Relaxed structures from a DFT study of an O vacancy near the interface of SiO2 on Si3N4

They can include metastable forms and reference structures, such as a clean host or a free molecule. Learned potentials proposed many of the starting structures, and made any amorphous part.

A periodic cell (H11N81O74Si97, charge +2), relaxed in r2SCAN:
263
Lattice="11.3 0 0 0 11.3 0 0.0291 0.0511 25.4063" pbc="T T T"
O 6.154 10.19 0.056
Si 6.855 8.706 0.235
O 10.609 10.619 0.181
O 11.013 3.02 0.251
O 9.001 5.928 0.344
Si 3.162 9.674 0.273
Si 9.569 2.276 0.443
N 1.801 6.48 0.353
N 10.684 7.878 0.396
O 5.025 5.979 0.827
N 4.176 8.387 0.785
N 1.648 9.252 0.86
Si 2.157 1.241 0.951
N 3.539 11.272 1.047
Si 6.18 4.862 1.103
N 8.354 3.151 1.238
Si 5.47 11.031 1.212
Si 3.591 3.862 1.355
Si 10.003 6.632 1.408
N 6.291 1.105 1.557
N 9.358 0.937 1.665
O 2.883 2.449 1.702
Si 10.726 11.196 1.733
N 5.191 3.588 1.784
N 6.636 8.037 1.823
N 0.846 0.911 2.019
Si 7.851 1.635 2.007
N 11.198 5.494 1.975
Si 1.521 6.122 1.969
N 2.71 4.936 2.307
Si 5.028 8.435 2.34
N 7.185 5.336 2.419
Si 1.292 9.187 2.572
N 5.136 10.12 2.642
Si 5.597 2.198 2.747
Si 8.103 3.927 2.773
N 11.002 9.849 2.758
N 9.176 7.163 2.889
Si 7.423 6.984 2.954
H 10.245 9.203 2.957
Si 3.765 11.045 3.002
N 1.472 7.543 3.068
N 7.173 2.542 3.373
Si 11.005 4.619 3.453
H 3.546 7.076 3.504
N 2.399 10.161 3.511
N 4.401 1.264 3.669
Si 0.782 1.699 3.696
N 0.911 3.425 3.683
N 9.526 3.848 3.735
N 4.415 7.556 3.679
Si 2.403 4.248 3.844
H 9.833 1.921 4.037
N 10.531 1.233 4.296
Si 9.675 6.736 4.528
N 11.175 5.996 4.625
N 6.834 7.418 4.567
N 2.438 5.683 4.708
Si 1.349 6.921 4.737
N 2.008 1.136 4.811
N 3.456 3.537 4.981
Si 3.549 1.88 5.125
N 8.445 5.571 5.081
Si 1.898 10.72 5.102
H 7.455 2.436 5.2
Si 5.253 7.237 5.159
Si 9.036 4.039 5.457
N 0.332 10.407 5.634
Si 10.307 0.329 5.707
N 9.284 7.791 5.832
Si 7.8 6.862 5.912
N 8.091 2.709 5.954
Si 3.323 5.008 5.958
N 4.883 5.685 6.001
N 1.859 7.709 6.207
N 3.086 10.153 6.221
N 8.936 10.706 6.237
H 10.834 5.045 6.399
H 5.556 10.698 6.39
N 5.071 8.295 6.551
N 4.172 1.545 6.692
N 10.162 4.336 6.662
Si 3.362 8.532 6.805
Si 9.302 9.106 6.874
Si 4.292 11.139 6.969
N 10.76 0.891 7.237
N 2.287 5.177 7.359
Si 5.806 5.282 7.424
N 7.016 6.568 7.383
Si 0.348 10.658 7.35
Si 7.476 2.493 7.548
N 6.07 3.551 7.632
Si 1.828 6.8 7.746
N 7.704 9.182 7.716
Si 7.996 10.919 7.729
N 6.798 0.877 7.905
Si 6.343 8.15 7.856
N 10.759 9.307 7.932
N 1.625 0.211 8.131
Si 4.683 2.566 8.101
N 0.587 3.173 8.258
Si 10.25 3.808 8.251
N 3.171 7.694 8.324
Si 0.527 1.508 8.387
N 8.93 2.72 8.505
Si 1.96 4.072 8.628
N 4.218 10.844 8.688
N 4.911 5.549 8.837
N 3.269 3.098 8.886
N 0.572 6.961 8.929
Si 5.669 0.372 9.238
N 8.883 11.184 9.178
Si 0.225 8.618 9.294
Si 4.304 7.016 9.445
Si 2.587 10.967 9.427
N 5.626 8.148 9.461
Si 9.397 1.482 9.605
N 10.212 4.866 9.592
H 5.278 4.983 9.595
N 5.1 1.862 9.71
N 1.683 9.55 9.864
N 11.086 1.282 9.956
H 9.366 4.836 10.143
N 1.704 4.843 10.157
Si 0.238 5.749 10.202
N 6.472 10.645 10.296
Si 3.563 2.292 10.421
N 2.41 0.987 10.661
Si 8.059 11.173 10.677
Si 5.867 9.137 10.849
N 10.885 8.69 10.887
N 8.429 1.578 10.995
N 3.861 6.489 11.034
H 8.776 7.051 11.041
Si 0.642 0.864 11.367
Si 2.918 5.017 11.354
Si 1.16 9.214 11.465
N 3.648 3.464 11.723
N 11.152 6.256 11.834
Si 9.953 7.543 11.769
O 7.038 8.737 11.937
N 4.461 9.168 11.911
N 8.699 10.751 12.24
Si 3.75 7.634 12.319
N 0.934 10.681 12.277
N 2.021 8.012 12.405
Si 9.068 1.166 12.508
N 10.774 1.598 12.602
O 2.217 5.409 12.782
O 5.584 4.721 12.938
Si 1.133 6.607 12.931
Si 7.432 9.932 13.013
N 6.076 11.052 13.051
Si 4.506 3.521 13.268
N 9.593 8.148 13.336
Si 4.596 10.231 13.318
H 10.164 8.962 13.548
O 3.25 11.115 13.536
O 5.385 2.228 13.621
O 8.028 1.621 13.699
N 4.628 7.035 13.765
Si 1.684 10.745 13.803
Si 5.982 5.944 13.917
O 7.427 6.732 13.898
Si 6.492 1.134 13.977
Si 0.105 1.887 14.139
O 1.174 3.089 14.22
O 0.8 6.864 14.512
Si 8.383 7.919 14.525
O 0.926 0.578 14.641
O 3.586 3.73 14.645
O 1.473 9.426 14.689
N 7.553 9.428 14.668
N 4.824 9.521 14.905
O 10.247 2.176 15.215
O 6.162 5.135 15.331
Si 4.481 7.894 15.257
Si 2.227 3.294 15.442
Si 1.492 8.008 15.445
O 6.367 0.515 15.497
Si 6.254 10.172 15.634
O 3.007 7.619 15.841
O 9.048 7.703 15.983
O 2.402 1.892 16.32
O 5.558 7.347 16.382
O 1.505 4.367 16.489
Si 6.258 5.912 16.734
Si 10.214 1.966 16.804
O 10.439 5.743 16.879
O 0.773 8.213 16.877
O 8.707 1.546 17.149
O 0.043 0.916 17.277
Si 9.223 6.738 17.256
O 6.075 9.935 17.254
Si 1.648 0.872 17.385
Si 0.177 4.634 17.416
O 7.742 6.048 17.397
O 1.96 10.554 17.5
O 10.58 3.315 17.593
O 5.388 5.004 17.743
Si 1.179 9.229 18.077
Si 7.928 1.74 18.534
O 7.197 3.188 18.629
Si 5.794 10.719 18.638
O 6.778 0.666 18.706
O 9.613 7.473 18.671
O 11.059 9.687 18.715
O 2.18 1.51 18.808
Si 5.775 3.907 18.839
O 4.338 0.115 18.907
O 4.536 2.837 18.882
O 0.588 5.057 18.931
O 2.042 8.362 19.192
Si 3.696 1.518 19.326
Si 9.948 8.822 19.516
O 9.015 1.457 19.689
O 8.548 9.585 19.762
O 6.011 9.779 19.947
O 5.826 4.733 20.233
O 3.769 6.504 20.244
Si 0.614 5.003 20.526
Si 2.449 7.459 20.479
Si 7.359 9.823 20.846
O 1.68 3.772 20.875
O 3.569 1.876 20.985
O 1.268 6.421 20.977
O 10.593 8.702 21.018
Si 4.857 5.668 21.105
Si 8.939 0.948 21.217
Si 3.111 3.355 21.295
O 10.572 4.527 21.317
O 7.624 11.31 21.489
O 10.212 11.329 21.585
O 2.865 8.439 21.712
O 8.939 2.363 22.017
O 4.004 4.471 21.951
O 7.287 8.701 22.011
O 5.724 6.58 22.062
Si 10.803 9.917 22.098
O 1.081 10.243 22.347
Si 9.997 3.496 22.471
Si 6.825 7.424 22.895
Si 2.152 9.193 22.939
O 11.273 2.654 23.055
O 8.094 6.483 23.258
O 10.082 9.396 23.444
O 9.288 4.296 23.692
O 1.266 8.123 23.777
O 1.423 4.491 23.954
O 3.674 6.504 24.012
O 3.179 9.849 24.04
Si 0.778 3.019 24.399
Si 8.323 5.373 24.431
N 6.128 7.814 24.405
H 9.19 1.764 24.561
Si 2.56 5.461 24.654
O 1.817 1.808 24.837
O 6.9 4.804 25.005
Si 9.958 9.299 25.046
Si 4.716 7.167 25.119
O 3.47 4.236 25.203
Si 1.038 7.968 25.364
O 8.416 9.08 25.388

A periodic cell (H11N81O74Si97, charge +1, net moment 1 μB), relaxed in r2SCAN:
263
Lattice="11.3 0 0 0 11.3 0 0.0291 0.0511 25.4063" pbc="T T T"
O 6.154 10.187 0.05
O 11.018 2.993 0.248
Si 6.85 8.697 0.211
O 10.608 10.616 0.189
O 9.003 5.922 0.335
Si 3.159 9.677 0.269
Si 9.571 2.27 0.431
N 1.808 6.495 0.359
N 10.683 7.883 0.4
O 5.022 5.982 0.822
N 4.177 8.393 0.785
N 1.648 9.259 0.867
Si 2.155 1.243 0.959
Si 6.178 4.864 1.09
N 3.541 11.273 1.058
N 8.359 3.145 1.237
Si 5.475 11.026 1.207
Si 3.584 3.867 1.344
Si 10.004 6.628 1.395
N 6.293 1.103 1.555
N 9.359 0.933 1.672
O 2.879 2.454 1.711
Si 10.726 11.194 1.737
N 5.187 3.589 1.774
N 6.636 8.034 1.811
N 0.848 0.907 2.035
Si 7.854 1.634 2.004
N 11.2 5.496 1.974
Si 1.524 6.126 1.964
N 2.712 4.941 2.31
Si 5.032 8.436 2.331
N 7.182 5.333 2.414
Si 1.294 9.189 2.574
N 5.145 10.119 2.643
Si 5.596 2.2 2.737
Si 8.102 3.925 2.763
N 11.002 9.85 2.769
Si 7.422 6.983 2.94
N 9.176 7.157 2.883
H 10.249 9.192 2.939
Si 3.769 11.044 2.991
N 1.474 7.546 3.073
N 7.171 2.544 3.369
Si 11.006 4.62 3.446
H 3.541 7.09 3.498
N 2.404 10.161 3.515
N 4.402 1.265 3.666
Si 0.784 1.7 3.697
N 0.911 3.427 3.687
N 9.526 3.851 3.732
N 4.417 7.559 3.675
Si 2.405 4.25 3.841
H 9.832 1.92 4.035
N 10.533 1.24 4.305
Si 9.674 6.736 4.52
N 11.175 5.996 4.625
N 6.835 7.416 4.56
N 2.436 5.682 4.712
Si 1.349 6.921 4.735
N 2.01 1.139 4.816
N 3.458 3.538 4.98
Si 3.553 1.88 5.119
N 8.447 5.572 5.083
Si 1.903 10.723 5.1
H 7.457 2.44 5.194
Si 5.254 7.238 5.152
Si 9.039 4.038 5.451
N 0.337 10.411 5.637
Si 10.311 0.332 5.709
N 9.284 7.794 5.825
Si 7.8 6.864 5.905
N 8.092 2.71 5.95
Si 3.325 5.006 5.956
N 4.885 5.686 5.999
N 1.861 7.709 6.207
N 3.087 10.154 6.225
N 8.94 10.708 6.238
H 10.84 5.039 6.391
H 5.558 10.698 6.391
N 5.074 8.295 6.547
N 4.176 1.547 6.689
N 10.167 4.33 6.658
Si 3.364 8.533 6.803
Si 9.304 9.107 6.869
Si 4.293 11.141 6.969
N 10.762 0.89 7.242
N 2.291 5.177 7.36
Si 5.809 5.284 7.421
N 7.019 6.57 7.379
Si 0.352 10.659 7.351
Si 7.48 2.494 7.544
N 6.074 3.552 7.63
Si 1.833 6.801 7.745
N 7.707 9.182 7.714
Si 8 10.919 7.73
N 6.803 0.879 7.904
Si 6.345 8.151 7.853
N 10.762 9.306 7.93
N 1.629 0.213 8.131
Si 4.686 2.566 8.099
Si 10.255 3.808 8.248
N 0.591 3.174 8.259
N 3.176 7.694 8.323
Si 0.53 1.509 8.39
N 8.934 2.721 8.503
Si 1.964 4.074 8.63
N 4.221 10.847 8.688
N 4.917 5.55 8.835
N 3.273 3.1 8.886
N 0.576 6.961 8.928
Si 5.673 0.373 9.237
N 8.886 11.183 9.179
Si 0.228 8.619 9.293
Si 4.309 7.018 9.446
Si 2.59 10.97 9.428
N 5.631 8.15 9.46
Si 9.402 1.481 9.605
N 10.218 4.868 9.59
H 5.281 4.982 9.593
N 5.105 1.864 9.708
N 1.685 9.551 9.859
N 11.09 1.281 9.957
H 9.374 4.834 10.143
N 1.71 4.846 10.157
Si 0.243 5.751 10.204
N 6.477 10.645 10.291
Si 3.568 2.296 10.423
N 2.414 0.991 10.659
Si 8.063 11.174 10.68
N 10.889 8.69 10.884
Si 5.872 9.139 10.85
N 8.434 1.579 10.994
N 3.869 6.49 11.034
H 8.784 7.049 11.036
Si 0.642 0.866 11.374
Si 2.924 5.019 11.356
Si 1.165 9.213 11.463
N 3.655 3.468 11.721
N 11.157 6.258 11.835
Si 9.956 7.544 11.77
O 7.045 8.738 11.934
N 4.465 9.171 11.907
N 8.702 10.752 12.241
Si 3.759 7.635 12.322
N 0.942 10.679 12.273
N 2.027 8.01 12.394
Si 9.074 1.168 12.509
N 10.778 1.6 12.602
O 2.222 5.411 12.781
Si 1.14 6.611 12.935
O 5.583 4.724 12.952
Si 7.436 9.93 13.02
N 6.083 11.053 13.04
Si 4.507 3.521 13.276
N 9.586 8.152 13.33
Si 4.602 10.238 13.316
O 3.256 11.125 13.52
O 5.391 2.225 13.601
H 10.169 8.954 13.553
O 8.031 1.628 13.692
N 4.632 7.043 13.765
Si 1.694 10.745 13.803
Si 5.98 5.944 13.94
O 7.429 6.728 13.916
Si 6.496 1.134 13.971
Si 0.106 1.885 14.148
O 1.179 3.082 14.221
O 0.812 6.875 14.512
Si 8.386 7.921 14.536
O 0.917 0.566 14.631
O 3.585 3.717 14.644
O 1.503 9.42 14.679
N 7.55 9.429 14.673
N 4.825 9.532 14.898
O 10.243 2.165 15.215
Si 4.491 7.905 15.261
O 6.14 5.139 15.354
O 6.371 0.52 15.486
Si 2.23 3.278 15.456
Si 1.506 8.012 15.459
Si 6.248 10.181 15.65
O 3.021 7.617 15.846
O 9.091 7.718 15.974
O 2.391 1.868 16.307
O 5.59 7.374 16.364
O 1.52 4.362 16.487
Si 10.214 1.966 16.813
Si 6.275 5.933 16.754
O 10.474 5.747 16.867
O 0.783 8.223 16.88
O 8.702 1.566 17.152
Si 9.261 6.741 17.247
O 0.041 0.91 17.272
O 6.048 9.962 17.259
Si 1.65 0.875 17.416
Si 0.201 4.634 17.435
O 7.779 6.061 17.359
O 1.955 10.552 17.514
O 10.591 3.319 17.581
O 5.42 5.088 17.805
Si 1.188 9.226 18.101
Si 7.912 1.771 18.536
O 4.569 2.784 18.615
O 7.199 3.224 18.627
Si 5.752 10.764 18.644
O 6.779 0.678 18.698
O 9.63 7.47 18.664
O 11.061 9.682 18.727
O 2.166 1.537 18.811
Si 5.732 3.888 18.831
O 4.308 0.154 18.896
O 0.598 5.056 18.938
O 2.043 8.345 19.203
Si 3.702 1.606 19.316
Si 9.947 8.815 19.521
O 9.003 1.468 19.686
O 8.535 9.562 19.756
O 5.992 9.802 19.936
O 5.7 4.59 20.282
O 3.769 6.486 20.265
Si 0.695 4.937 20.541
Si 2.452 7.423 20.49
Si 7.339 9.814 20.831
O 3.704 1.983 20.905
O 1.757 3.762 20.855
O 1.257 6.41 20.986
O 10.583 8.702 21.027
Si 8.929 0.949 21.21
Si 4.762 5.554 21.169
O 10.6 4.501 21.31
O 7.628 11.291 21.488
O 10.21 11.332 21.572
O 2.856 8.433 21.715
Si 2.979 3.185 21.752
O 8.935 2.354 22.024
O 5.72 6.504 22.047
O 7.247 8.678 21.986
O 3.91 4.5 22.089
Si 10.798 9.925 22.092
O 1.074 10.249 22.352
Si 10.006 3.49 22.453
Si 6.79 7.386 22.857
Si 2.147 9.195 22.93
O 11.258 2.631 23.065
O 8.087 6.488 23.255
O 10.073 9.412 23.443
O 9.288 4.291 23.681
O 1.255 8.136 23.783
O 1.356 4.526 24.011
O 3.654 6.53 24.019
O 3.172 9.851 24.042
Si 0.79 3.008 24.383
Si 8.326 5.369 24.411
N 6.118 7.807 24.387
H 9.168 1.749 24.562
Si 2.546 5.468 24.637
O 1.811 1.791 24.856
O 6.906 4.802 25.004
Si 9.954 9.3 25.04
Si 4.709 7.17 25.111
O 3.453 4.246 25.199
Si 1.038 7.975 25.366
O 8.414 9.078 25.392

A periodic cell (H11N81O74Si97), relaxed in r2SCAN:
263
Lattice="11.3 0 0 0 11.3 0 0.0291 0.0511 25.4063" pbc="T T T"
O 6.314 10.157 0.122
Si 6.892 8.642 0.245
N 1.816 6.5 0.342
Si 3.228 9.749 0.294
O 10.555 10.6 0.255
O 9.003 5.92 0.353
N 10.731 7.875 0.418
Si 9.641 2.24 0.586
O 11.134 2.881 0.713
O 5.002 5.95 0.79
N 4.203 8.393 0.81
Si 1.227 1.998 0.886
N 1.689 9.287 0.86
Si 6.132 4.824 1.074
N 3.79 11.17 1.067
N 8.358 3.116 1.256
Si 3.493 3.854 1.282
Si 5.526 10.936 1.262
Si 10.02 6.625 1.397
N 6.29 1.066 1.577
O 2.574 2.556 1.592
N 5.1 3.533 1.699
N 9.285 0.868 1.752
N 6.643 7.985 1.831
Si 10.656 11.145 1.818
Si 7.808 1.613 2.03
N 11.216 5.501 1.976
Si 1.538 6.139 1.952
N 0.719 0.905 2.108
N 2.736 4.973 2.315
N 7.131 5.294 2.415
Si 5.046 8.443 2.371
Si 1.318 9.203 2.555
Si 5.543 2.177 2.694
Si 8.07 3.905 2.767
N 11.001 9.801 2.812
N 5.224 10.085 2.785
Si 7.409 6.936 2.947
N 9.166 7.114 2.892
H 10.278 9.101 2.945
Si 3.771 11.042 2.865
N 1.478 7.551 3.064
N 7.107 2.561 3.372
Si 10.999 4.617 3.437
H 3.621 6.929 3.463
N 2.402 10.19 3.488
N 4.325 1.291 3.606
Si 0.742 1.692 3.747
N 0.901 3.426 3.699
N 9.511 3.848 3.721
N 4.413 7.512 3.684
Si 2.403 4.249 3.828
H 9.761 1.857 4.041
N 10.498 1.256 4.38
Si 9.669 6.716 4.53
N 11.174 5.992 4.628
N 6.835 7.378 4.579
N 2.427 5.674 4.717
Si 1.35 6.923 4.714
N 1.974 1.141 4.857
N 3.444 3.53 4.981
Si 3.535 1.867 5.086
N 8.45 5.548 5.109
Si 1.905 10.717 5.074
H 7.421 2.449 5.191
Si 5.249 7.214 5.154
Si 9.039 4.009 5.439
N 0.339 10.402 5.648
Si 10.299 0.31 5.741
N 9.277 7.773 5.844
N 8.072 2.696 5.946
Si 7.795 6.838 5.92
Si 3.311 4.99 5.953
N 4.87 5.669 6.017
N 1.855 7.698 6.206
N 3.076 10.141 6.223
N 8.93 10.684 6.258
H 10.876 4.965 6.354
H 5.554 10.678 6.401
N 10.188 4.274 6.636
N 5.069 8.276 6.555
N 4.172 1.533 6.673
Si 3.356 8.521 6.793
Si 9.3 9.084 6.883
Si 4.283 11.129 6.957
N 10.75 0.858 7.277
N 2.276 5.166 7.365
Si 5.796 5.268 7.429
N 7.011 6.55 7.397
Si 0.364 10.638 7.355
Si 7.47 2.48 7.539
N 6.065 3.538 7.639
Si 1.824 6.792 7.738
N 7.702 9.162 7.737
Si 7.992 10.898 7.74
N 6.799 0.863 7.911
Si 6.334 8.134 7.854
N 10.764 9.292 7.942
N 1.63 0.2 8.144
Si 4.673 2.547 8.082
Si 10.254 3.786 8.235
N 0.588 3.151 8.274
N 3.165 7.685 8.323
Si 0.527 1.487 8.402
N 8.926 2.707 8.502
Si 1.956 4.06 8.629
N 4.216 10.837 8.687
N 4.905 5.538 8.848
N 3.267 3.087 8.883
N 0.577 6.953 8.939
Si 5.664 0.363 9.233
N 8.877 11.169 9.192
Si 0.23 8.608 9.301
Si 4.295 7.009 9.444
Si 2.593 10.958 9.434
N 5.618 8.141 9.468
Si 9.396 1.468 9.603
N 10.214 4.854 9.577
H 5.272 4.974 9.607
N 5.098 1.853 9.706
N 1.687 9.542 9.874
N 11.082 1.268 9.971
H 9.351 4.852 10.101
N 1.699 4.829 10.163
Si 0.235 5.739 10.199
N 6.463 10.641 10.301
Si 3.565 2.288 10.419
N 2.412 0.983 10.67
Si 8.049 11.17 10.684
N 10.886 8.685 10.894
Si 5.858 9.133 10.851
N 8.428 1.574 10.996
N 3.854 6.487 11.038
H 8.775 7.05 11.045
Si 0.64 0.86 11.379
Si 2.913 5.013 11.355
Si 1.16 9.209 11.472
N 3.654 3.466 11.72
N 11.146 6.249 11.836
Si 9.952 7.541 11.775
O 7.027 8.736 11.944
N 4.452 9.168 11.916
N 8.687 10.749 12.249
Si 3.748 7.63 12.324
N 0.932 10.675 12.284
N 2.018 8.005 12.407
Si 9.064 1.164 12.512
N 10.768 1.592 12.612
O 2.212 5.404 12.783
Si 1.129 6.603 12.936
O 5.586 4.725 12.951
Si 7.417 9.933 13.023
N 6.066 11.057 13.047
Si 4.503 3.526 13.272
N 9.583 8.15 13.338
Si 4.589 10.234 13.324
O 3.243 11.119 13.537
O 5.384 2.231 13.615
H 10.165 8.955 13.554
O 8.021 1.625 13.698
N 4.629 7.04 13.767
Si 1.679 10.742 13.813
Si 5.98 5.947 13.938
O 7.426 6.736 13.914
Si 6.485 1.135 13.978
Si 0.098 1.885 14.153
O 1.177 3.079 14.209
O 0.797 6.867 14.514
Si 8.377 7.931 14.54
O 0.909 0.567 14.643
O 3.579 3.733 14.639
O 1.479 9.416 14.685
N 7.535 9.435 14.677
N 4.815 9.528 14.908
O 10.245 2.181 15.227
Si 4.482 7.9 15.263
Si 2.219 3.295 15.447
O 6.153 5.144 15.35
O 6.358 0.521 15.494
Si 1.491 8.006 15.459
Si 6.235 10.182 15.664
O 3.008 7.609 15.836
O 9.062 7.744 15.989
O 2.388 1.893 16.306
O 5.57 7.365 16.373
O 1.496 4.386 16.462
Si 10.221 1.98 16.826
O 10.423 5.747 16.819
Si 6.263 5.927 16.759
O 0.783 8.22 16.887
O 8.713 1.569 17.169
O 0.048 0.922 17.279
Si 9.242 6.759 17.255
O 6.035 9.967 17.275
Si 1.657 0.885 17.411
Si 0.176 4.668 17.41
O 7.758 6.082 17.382
O 1.962 10.561 17.487
O 10.599 3.334 17.592
O 5.405 5.048 17.779
Si 1.206 9.235 18.096
Si 7.924 1.771 18.556
O 7.208 3.223 18.629
O 6.787 0.68 18.7
O 4.582 2.776 18.69
O 9.642 7.485 18.665
O 11.081 9.687 18.729
Si 5.763 10.764 18.673
O 2.177 1.529 18.808
Si 5.745 3.889 18.845
O 4.319 0.149 18.946
O 0.546 5.165 18.889
O 2.093 8.381 19.184
Si 3.696 1.596 19.361
Si 9.968 8.827 19.538
O 9.012 1.476 19.706
O 8.556 9.57 19.77
O 6.023 9.808 19.961
O 5.753 4.645 20.263
O 3.786 6.505 20.267
Si 0.687 5.012 20.49
Si 2.481 7.463 20.487
O 1.804 3.86 20.69
O 1.257 6.476 20.945
Si 7.371 9.82 20.863
O 3.625 1.962 20.95
O 10.609 8.728 21.039
Si 8.961 0.975 21.242
Si 4.785 5.571 21.166
O 10.609 4.564 21.278
O 7.663 11.304 21.509
O 10.241 0.052 21.586
Si 2.921 3.234 21.703
O 2.88 8.469 21.706
O 8.973 2.39 22.037
O 3.947 4.472 22.038
O 5.733 6.52 22.048
O 7.277 8.676 22.005
Si 10.837 9.946 22.116
O 1.113 10.271 22.359
Si 10.046 3.546 22.454
Si 6.805 7.383 22.883
O 11.321 2.703 22.969
Si 2.191 9.216 22.952
O 8.091 6.462 23.259
Si 1.513 3.018 23.502
O 10.114 9.439 23.466
O 9.336 4.307 23.704
O 1.444 4.707 23.713
O 1.278 8.156 23.78
O 3.686 6.601 23.994
O 3.226 9.845 24.045
Si 8.337 5.355 24.43
N 6.138 7.794 24.404
H 9.438 1.792 24.64
Si 2.547 5.555 24.555
O 1.72 1.943 24.728
O 6.919 4.77 25.011
O 3.376 4.283 25.139
Si 4.717 7.195 25.133
Si 9.977 9.273 25.062
Si 1.085 8.008 25.374
O 8.463 8.915 25.373
